Relaxed structures: amorphous Ga25Ge14Se61

A learned potential made each cell by melting and quenching, and DFT then relaxed it at 0 K.

A cell of the glass, with its volume free (Ga24Ge14Se60), relaxed in r2SCAN+rVV10:
98
Lattice="13.6224 0 0 0 13.6224 0 0 0 13.6224" pbc="T T T"
Se 9.1 10.95 0.436
Ga 4.447 4.821 0.452
Ge 10.145 13.08 0.532
Se 7.922 6.571 0.574
Se 2.28 3.813 0.723
Ge 2.602 12.504 0.77
Se 1.749 7.96 0.881
Se 4.328 0.446 1.177
Se 12.383 2.602 1.191
Ge 10.098 3.068 1.186
Se 5.564 9.673 1.35
Se 8.669 1.136 1.384
Se 11.239 8.013 1.755
Ga 3.289 9.291 2.259
Se 11.735 12.598 2.347
Se 4.868 5.896 2.537
Ga 13.532 8.13 2.475
Se 2.19 11.328 2.735
Se 9.818 4.707 2.889
Ga 12.368 1.309 3.161
Se 0.377 5.809 3.211
Se 7.557 12.267 3.254
Se 6.618 2.665 3.687
Se 8.069 8.292 3.671
Se 1.013 0.931 3.843
Ge 3.317 2.252 3.756
Ge 2.865 5.88 3.828
Ga 9.892 12.623 3.949
Ga 10.507 8.675 4.049
Se 13.204 9.646 4.274
Ga 8.776 3.219 4.426
Se 3.312 8.178 4.523
Ga 6.624 0.511 4.598
Se 10.456 1.276 4.789
Ge 7.703 10.281 4.768
Se 4.281 13.578 4.995
Se 2.876 4.21 5.447
Ge 12.874 5.866 5.426
Se 10.667 6.674 5.382
Se 9.975 10.753 5.511
Se 12.927 3.543 5.814
Ga 1.243 8.831 5.813
Ge 1.48 13.193 5.934
Se 5.975 10.297 6.328
Se 6.082 6.163 6.435
Se 12.692 12.612 6.595
Se 7.613 0.038 6.777
Se 8.869 3.998 6.8
Ga 10.983 2.864 6.963
Se 0.635 6.86 7.026
Ga 5.146 0.45 7.207
Ge 3.667 6.51 7.312
Se 2.209 10.391 7.324
Ge 6.501 8.186 7.489
Se 1.58 1.609 7.704
Se 5.16 2.747 7.72
Ga 7.456 2.242 7.809
Ga 0.136 11.042 8.246
Se 8.704 8.131 8.269
Ga 13.097 0.566 8.418
Se 11.845 9.628 8.396
Se 11.108 1.712 8.976
Se 4.646 8.307 9.009
Se 4.526 12.629 9.083
Se 3.199 5.026 9.236
Se 8.795 11.697 9.295
Se 11.718 5.853 9.392
Ga 2.455 0.278 9.532
Ge 12.306 8.095 10.103
Se 0.431 12.665 10.128
Se 7.647 1.717 10.225
Ga 8.784 9.558 10.219
Se 7.329 5.602 10.304
Ga 4.979 6.168 10.26
Se 1.014 8.238 10.603
Ga 5.537 0.615 10.691
Se 3.507 1.913 11.068
Ga 8.664 13.196 11.066
Se 13.555 3.08 11.241
Se 6.599 9.294 11.442
Ge 11.94 4.755 11.497
Se 10.406 8.275 11.669
Se 10.846 0.066 12.028
Ge 1.354 4.991 12.077
Se 9.748 3.656 12.398
Se 3.09 11.168 12.36
Ge 7.617 4.925 12.522
Se 4.201 6.749 12.538
Ga 1.126 9.45 12.649
Se 6.618 13.092 12.577
Ga 5.518 10.932 12.818
Se 12.899 6.051 13.152
Se 13.024 10.947 13.151
Se 6.124 3.283 13.344
Ga 2.771 1.662 13.403
Ga 6.166 7.883 13.374
Se 0.868 0.249 13.614
Ga 11.088 9.693 13.565

A cell of the glass, with its volume free (Ga26Ge14Se62), relaxed in r2SCAN+rVV10:
102
Lattice="14.0209 0 0 0 14.0209 0 0 0 14.0209" pbc="T T T"
Ge 8.187 3.39 0.004
Se 5.392 8.027 0.09
Se 3.473 2.403 0.193
Se 2.643 6.042 0.163
Ge 12.74 7.529 0.162
Ga 11.667 4.167 0.54
Ga 10.355 0.664 0.789
Se 10.748 8.544 0.762
Se 7.812 0.13 0.859
Se 13.882 3.049 0.888
Ge 6.933 6.513 0.984
Ge 1.099 5.024 1.58
Se 2.317 9.787 1.628
Se 5.842 4.503 1.66
Ga 5.672 13.06 1.698
Se 1.213 13.428 1.663
Ga 4.621 9.148 2.032
Ga 8.047 10.079 2.204
Ga 11.402 12.154 2.242
Se 13.727 6.814 2.359
Ga 10.242 7.009 2.469
Ga 13.86 1.261 2.602
Se 10.587 4.67 2.584
Se 11.478 0.626 2.911
Se 4.537 0.77 3.049
Se 7.865 7.626 2.97
Se 5.902 10.991 3.042
Se 13.205 10.963 3.142
Ga 1.73 8.089 3.279
Ga 4.452 5.306 3.401
Se 2.296 4.222 3.522
Se 9.513 11.41 3.633
Se 4.133 7.643 3.942
Ga 2.344 13.768 3.879
Ge 7.804 4.11 4
Se 8.149 1.508 4.546
Se 0.789 1.343 4.744
Se 10.885 7.893 4.656
Ga 11.535 10.223 4.666
Ga 5.731 1.607 4.992
Se 2.525 11.693 4.971
Se 5.499 4.052 5.277
Se 13 4.583 5.324
Ga 1.18 5.322 5.526
Se 0.92 7.818 5.542
Ga 12.608 6.835 5.947
Se 9.323 4.612 6.258
Se 6.042 10.603 6.447
Ga 4.293 12.221 6.413
Se 11.29 0.844 6.574
Ge 9.33 2.241 6.599
Se 4.662 0.587 6.845
Se 12.064 10.885 6.868
Se 8.921 8.513 7.145
Se 6.023 6.91 7.19
Se 2.456 4.49 7.385
Ga 7.428 5.028 7.745
Se 8.529 12.227 7.757
Se 3.261 8.59 8.057
Ge 10.968 9.191 8.136
Se 1.001 0.604 8.178
Se 12.357 7.284 8.27
Ge 10.063 13.877 8.531
Se 5.809 3.519 8.63
Ga 5.127 10.121 8.572
Ga 12.88 1.501 8.692
Se 8.595 1.786 8.769
Ge 4.068 6.126 8.78
Ga 7.555 7.832 8.924
Se 12.512 3.807 9.044
Se 3.955 12.195 9.018
Ge 5.934 13.982 9.099
Ga 0.738 4.59 9.152
Se 8.458 5.749 9.917
Se 0.588 10.694 9.916
Ga 8.609 11.106 9.921
Ge 1.823 8.692 9.971
Se 11.75 13.889 10.121
Ga 1.829 1.125 10.299
Se 6.657 9.52 10.359
Se 10.578 9.834 10.374
Se 1.105 6.546 10.571
Ge 6.644 4.287 10.732
Se 4.207 1.136 10.751
Se 1.325 3.331 11.21
Ge 2.447 11.631 11.257
Se 8.126 13 11.269
Se 4.841 5.307 11.824
Se 3.4 9.01 11.784
Se 7.354 2.423 11.896
Ga 3.644 3.214 11.935
Se 0.948 13.781 12.212
Se 12.475 5.624 12.868
Se 13.839 9.171 13.001
Se 10.542 2.467 13.262
Se 8.486 5.852 13.408
Ga 8.65 12.329 13.466
Ga 1.948 8.333 13.609
Se 4.338 12.56 13.788
Ge 2.629 0.226 13.863
Se 7.943 10.149 13.877
Se 11.122 12.576 13.875

A cell of the glass, with its volume free (Ga24Ge14Se60), relaxed in r2SCAN+rVV10:
98
Lattice="13.8602 0 0 0 13.8602 0 0 0 13.8602" pbc="T T T"
Ga 8.75 1.651 0.286
Ga 0.774 0.286 0.626
Se 4.663 7.996 0.609
Se 8.751 6.692 0.708
Se 11.877 8.67 0.725
Se 10.426 0.011 0.812
Se 0.625 2.603 0.883
Ga 13.555 6.869 1.108
Ga 5.651 10.171 1.098
Se 1.456 10.154 1.231
Se 4.517 1.819 1.849
Se 8.376 3.317 1.908
Se 12.094 5.121 1.865
Se 7.956 10.098 1.928
Ge 10.667 6.985 1.967
Se 3.48 5.485 2.393
Se 4.749 11.905 2.456
Se 0.609 13.162 2.759
Ga 6.718 2.1 3.008
Ga 0.512 1.66 3.089
Se 0.804 7.674 3.118
Ge 10.257 0.159 3.151
Ge 3.724 3.462 3.501
Ga 6.878 11.649 3.462
Se 11.905 2.049 3.848
Se 6.706 7.055 3.792
Se 7.895 0.128 3.883
Se 10.751 11.904 4.032
Se 10.485 8.128 4.124
Ga 4.392 6.916 4.175
Se 3.377 9.215 4.323
Ge 12.902 8.02 4.588
Se 1.968 2.563 4.784
Se 5.713 3.195 4.941
Se 9.389 4.385 5.14
Ga 7.174 5.315 5.292
Se 6.957 10.615 5.656
Se 12.953 6.004 5.912
Ga 10.495 6.253 5.905
Ge 4.65 10.426 5.981
Ge 12.276 1.44 6.169
Se 3.413 5.774 6.165
Se 13.122 9.747 6.168
Se 3.442 12.455 6.337
Ge 10.845 12.646 6.326
Ge 2.083 8.008 6.406
Se 13.183 13.153 6.549
Se 9.998 0.996 6.679
Se 13.683 2.967 7.251
Se 7.116 5.916 7.582
Se 9.978 10.923 7.594
Ga 12.771 7.85 7.667
Ga 4.945 6.696 7.782
Se 7.112 13.804 7.785
Se 3.972 8.994 7.889
Ga 4.683 13.838 7.892
Se 3.702 2.233 7.979
Se 10.346 7.609 7.964
Ga 8.14 11.821 8.847
Se 10.401 3.76 8.912
Se 0.711 7.569 9.148
Se 6.834 9.796 9.14
Ga 13.734 1.792 9.312
Ge 1.003 10.046 9.323
Se 1.338 13.707 9.624
Ga 10.487 5.962 9.746
Se 11.579 0.584 9.785
Ga 4.674 3.38 9.812
Se 7.054 2.883 9.853
Se 4.194 5.865 10.039
Se 12.63 10.539 10.116
Se 4.794 13.101 10.247
Ga 6.937 0.483 10.339
Ga 13.161 12.774 10.656
Ge 11.371 2.78 10.824
Se 8.305 6.306 10.87
Se 8.755 12.928 10.912
Se 13.634 3.276 11.208
Ga 3.024 0.467 11.273
Ge 6.804 9.226 11.425
Se 11.869 6.59 11.53
Ga 5.942 6.748 11.553
Se 2.566 9.91 11.606
Ga 7.938 4.133 11.741
Se 3.377 2.789 11.861
Se 9.193 9.605 11.896
Se 5.956 11.104 12.703
Se 10.009 3.329 12.76
Ga 10.198 7.606 12.874
Se 6.704 0.855 13.114
Ge 1.574 11.435 13.142
Se 13.275 12.54 13.071
Se 6.262 4.897 13.347
Se 1.318 6.546 13.253
Ga 5.197 2.703 13.508
Ge 8.394 11.545 13.482
Se 2.964 13.351 13.498
Ge 2.498 8.519 13.694

A cell of the glass, with its volume free (Ga26Ge14Se62), relaxed in r2SCAN+rVV10:
102
Lattice="14.0504 0 0 0 14.0504 0 0 0 14.0504" pbc="T T T"
Ge 2.751 6.035 0.214
Se 11.62 8.585 0.184
Ga 12.709 6.426 0.441
Se 7.079 13.66 0.572
Se 11.768 12.227 0.805
Se 5.016 10.368 0.984
Se 7.294 7.263 1.069
Ga 11.326 0.489 1.203
Se 1.198 10.317 1.329
Se 8.777 10.662 1.431
Ga 0.002 12.518 1.362
Se 9.078 4.383 1.624
Ge 5.42 12.568 1.847
Se 3.295 13.603 1.757
Se 5.663 2.738 2.139
Ge 6.861 9.311 2.05
Se 12.544 2.293 2.313
Se 3.289 6.741 2.403
Ge 10.996 9.89 2.631
Se 13.287 5.843 2.71
Se 9.388 0.526 2.753
Ga 8.47 6.301 2.884
Ga 3.72 1.712 3.015
Ga 10.615 3.475 3.016
Se 1.843 3.215 3.228
Ga 8.559 12.276 3.253
Ge 1.191 6.892 3.471
Se 0.057 13.554 3.463
Ge 0.975 9.394 3.652
Se 10.177 7.634 3.943
Se 6.32 12.607 3.988
Se 6.406 9.035 4.349
Se 2.995 10.551 4.441
Se 6.94 5.448 4.675
Ga 1.948 12.908 4.652
Se 13.173 10.281 4.781
Ga 8.678 9.202 5.018
Se 9.869 11.264 4.974
Se 3.784 0.366 5.104
Ga 9.976 1.101 5.136
Se 10.492 3.546 5.418
Ge 2.009 3.88 5.46
Se 7.529 1.314 5.607
Se 1.417 6.186 5.729
Ga 8.062 3.659 5.93
Se 11.708 13.959 6.168
Se 4.234 3.407 6.317
Se 0.503 2.53 6.728
Ga 7.066 6.619 6.803
Se 12.121 6.997 6.871
Ga 13.265 9.186 6.909
Ga 2.641 10.781 6.88
Se 1.329 12.757 7.012
Se 4.64 7.133 7.221
Ge 2.787 1.114 7.337
Se 8.301 8.602 7.406
Se 4.987 10.593 7.884
Ga 7.596 0.546 8
Se 1.366 9.058 8.018
Se 7.421 4.61 8.147
Ga 4.899 4.814 8.137
Se 11.549 10.451 8.079
Se 8.686 12.401 8.213
Ga 10.55 8.238 8.312
Ga 10.644 14.031 8.272
Se 5.32 0.544 8.71
Se 9.387 1.915 8.772
Se 11.794 3.84 9.021
Ga 0.1 3.433 9.069
Ge 12.583 6.013 9.125
Ge 4.826 8.48 9.249
Se 0.843 5.744 9.431
Ga 4.766 12.439 9.543
Se 12.571 13.313 9.744
Se 3.841 4.551 10.215
Ga 1.707 10.346 10.162
Se 2.478 12.62 10.267
Se 11.09 7.341 10.426
Se 6.675 7.448 10.423
Ga 11.806 11.12 10.452
Ga 8.441 12.425 10.637
Se 0.873 2.09 10.876
Se 3.234 8.701 10.927
Se 8.143 0.652 11.406
Se 6.128 11.617 11.396
Ge 5.39 5.705 11.597
Se 9.817 10.745 11.62
Ga 13.262 0.584 11.698
Se 13.885 10.571 11.714
Se 4.265 1.03 12.337
Ge 6.284 13.82 12.461
Se 6.715 4.085 12.679
Se 11.353 1.459 12.925
Ge 3.003 12.937 13.071
Se 11.558 4.889 13.19
Se 0.747 6.934 13.172
Se 4.564 7.124 13.316
Se 0.781 13.978 13.564
Se 2.594 3.789 13.679
Ga 13.856 9.142 13.716
Ge 13.116 3.151 13.764
Ga 4.899 3.085 13.978

A cell of the glass, with its volume free (Ga24Ge14Se60), relaxed in r2SCAN+rVV10:
98
Lattice="13.8888 0 0 0 13.8888 0 0 0 13.8888" pbc="T T T"
Ga 8.132 6.129 0.004
Se 12.655 6.364 0.096
Se 5.939 6.555 0.705
Ga 9.439 12.696 0.814
Se 8.599 1.017 0.961
Se 12.57 2.759 0.962
Ge 13.042 8.618 1.024
Ga 1.019 6.01 1.161
Se 11.849 12.934 1.44
Se 5.86 13.366 1.373
Ge 3.522 13.461 1.429
Se 2.685 1.854 1.727
Se 9.154 4.634 1.651
Ga 10.767 1.305 1.833
Ga 11.593 4.906 1.777
Se 1.282 8.244 1.933
Ge 9.532 9.21 2.077
Se 8.31 11.186 2.206
Ga 0.42 2.53 2.655
Se 11.771 9.416 2.82
Se 1.209 4.703 3.148
Se 4.423 9.507 3.186
Ge 5.864 0.042 3.672
Ga 9.479 6.016 3.68
Se 8.281 8.044 3.66
Se 4.981 5.615 3.897
Se 6.068 2.335 4.017
Se 11.812 5.715 3.958
Se 0.798 11.155 4.04
Se 3.469 13.303 3.983
Se 10.53 1.645 4.174
Ge 3.086 10.929 4.543
Ga 8.343 2.363 4.793
Se 0.114 1.527 4.886
Ge 4.486 7.807 4.86
Se 7.261 12.56 4.944
Se 11.411 12.166 5.355
Ga 13.662 12.879 5.445
Ge 3.215 4.809 5.549
Se 8.531 4.77 5.553
Ge 2.557 2.154 5.709
Se 2.42 7.13 5.811
Ga 6.367 5.674 5.986
Se 6.281 8.045 6.41
Ga 11.619 10.316 6.835
Se 3.732 10.486 6.762
Ge 10.879 3.177 6.869
Se 10.113 8.461 6.875
Se 13.751 8.995 6.865
Ge 7.114 13.68 7.041
Se 8.364 1.768 7.138
Se 12.922 4.982 7.288
Se 4.804 4.721 7.56
Ga 1.531 10.59 7.657
Se 0.795 12.885 7.703
Se 4.911 0.18 7.911
Se 12.121 1.282 8.105
Se 2.218 2.478 8.094
Ga 13.867 2.985 8.388
Ge 4.169 7.129 8.44
Se 7.824 11.956 8.488
Se 9.763 4.452 8.851
Se 11.177 11.193 9.117
Ga 0.128 8.18 9.174
Ga 10.255 8.826 9.196
Ge 11.904 5.199 9.447
Se 1.678 6.317 9.373
Ge 5.789 12.544 9.527
Ga 13.373 11.932 9.616
Se 6.703 2.677 9.88
Se 1.156 10.198 10.08
Se 8.143 8.971 10.208
Se 4.419 10.793 10.205
Se 12.026 7.435 10.422
Ga 11.836 1.522 10.511
Se 13.246 3.636 10.743
Se 5.2 6.299 10.823
Ga 8.725 3.408 10.968
Se 3.14 1.719 11.47
Ga 2.879 6.561 11.485
Se 13.302 13.539 11.453
Ge 5.473 1.879 11.678
Se 8.931 5.625 11.744
Se 9.957 1.566 11.837
Se 6.345 13.431 11.755
Ga 8.513 9.822 12.365
Ga 4.794 11.572 12.439
Se 9.661 11.981 12.356
Se 2.937 8.597 12.652
Ga 5.216 7.888 12.752
Se 13.197 9.968 12.94
Se 1.948 4.878 13.1
Ga 12.037 12.057 13.057
Ga 3.395 2.994 13.489
Se 6.326 9.988 13.471
Se 5.772 3.031 13.688
Se 2.735 11.947 13.733
Se 9.662 8.187 13.794

A cell of the glass, with its volume free (Ga26Ge14Se62), relaxed in r2SCAN+rVV10:
102
Lattice="14.0071 0 0 0 14.0071 0 0 0 14.0071" pbc="T T T"
Ge 11.631 1.699 0.116
Se 13.139 3.59 0.098
Se 9.392 8.042 0.098
Se 13.349 0.04 0.442
Se 12.91 7.204 0.435
Ga 7.161 8.518 0.667
Ga 0.939 1.936 0.76
Ga 4.404 11.239 0.763
Se 2.214 12.304 0.771
Ge 8.111 2.647 0.884
Ge 9.723 5.884 1.244
Se 5.706 6.785 1.246
Se 2.4 5.149 1.276
Se 9.761 13.09 1.717
Se 10.232 2.247 1.946
Ge 10.03 10.714 2.088
Se 13.431 10.411 2.215
Ge 7.46 5.686 2.416
Se 5.35 12.963 2.354
Se 3.934 9.431 2.477
Se 6.684 3.383 2.59
Ga 1.855 10.705 2.694
Ga 13.219 8.006 2.752
Se 7.658 9.826 2.776
Ga 2.892 13.612 2.786
Se 1.958 1.86 2.983
Ge 1.754 5.613 3.504
Ge 5.643 10.834 3.521
Se 13.525 4.548 3.659
Se 11.153 7.579 3.933
Se 1.151 7.824 4.057
Se 10.84 11.558 4.411
Se 12.264 0.907 4.613
Se 7.082 6.575 4.606
Se 1.873 12.293 4.59
Se 10.119 4.146 4.716
Ga 0.078 2.396 4.817
Se 3.464 4.733 4.806
Se 8.612 0.532 5.022
Ga 11.968 5.656 5.245
Se 4.489 0.669 5.482
Ga 11.003 9.449 5.562
Ga 10.5 1.974 5.817
Se 5.534 10.696 5.806
Ga 8.274 5.085 5.946
Ge 8.796 11.823 5.919
Ga 3.91 12.408 6.043
Ge 6.676 0.979 6.336
Se 8.863 9.025 6.5
Se 6.598 3.335 6.73
Ga 2.169 4.717 6.9
Se 12.972 9.706 6.888
Se 0.744 2.818 7.01
Se 1.69 7.038 7.308
Se 12.658 5.88 7.545
Se 5.919 7.429 7.528
Se 13.733 13.461 7.579
Se 10.38 2.269 8.239
Se 10.02 12.217 8.236
Se 8.836 5.683 8.259
Ga 3.76 6.835 8.306
Se 3.419 11.714 8.325
Ga 12.393 11.681 8.345
Se 6.878 13.775 8.376
Ga 8.114 3.374 8.666
Ga 12.486 8.159 8.718
Ga 9.259 9.921 8.697
Se 3.884 4.408 8.77
Ga 10.984 4.625 8.769
Ga 1.564 13.292 9.019
Se 3.025 1.179 9.281
Ge 4.692 13.567 9.338
Se 6.853 10.196 9.493
Ge 6.166 7.862 9.828
Se 10.599 8.612 10.089
Se 0.328 8.761 10.148
Se 13.476 1.723 10.507
Se 7.106 2.679 10.604
Se 3.884 7.787 10.593
Ge 13.247 10.823 10.563
Se 11.421 5.06 11.044
Ga 3.43 5.219 11.013
Se 1.188 12.246 11.215
Se 7.629 6.927 11.363
Ga 13.364 3.789 11.616
Se 1.078 5.628 11.555
Ga 6.719 11.376 11.628
Se 5.072 13.081 11.599
Ga 6.805 4.702 11.849
Ga 0.569 0.444 12.171
Se 10.495 0.96 12.223
Se 8.979 11.704 12.159
Se 4.657 4.392 12.799
Se 12.199 10.767 12.761
Se 2.489 1.55 13.061
Se 5.607 9.868 13.221
Se 8.775 4.355 13.387
Se 1.942 8.958 13.495
Ge 9.009 13.6 13.532
Se 7 0.859 13.8
Ga 1.252 6.62 13.796
Ge 13.714 9.466 13.942
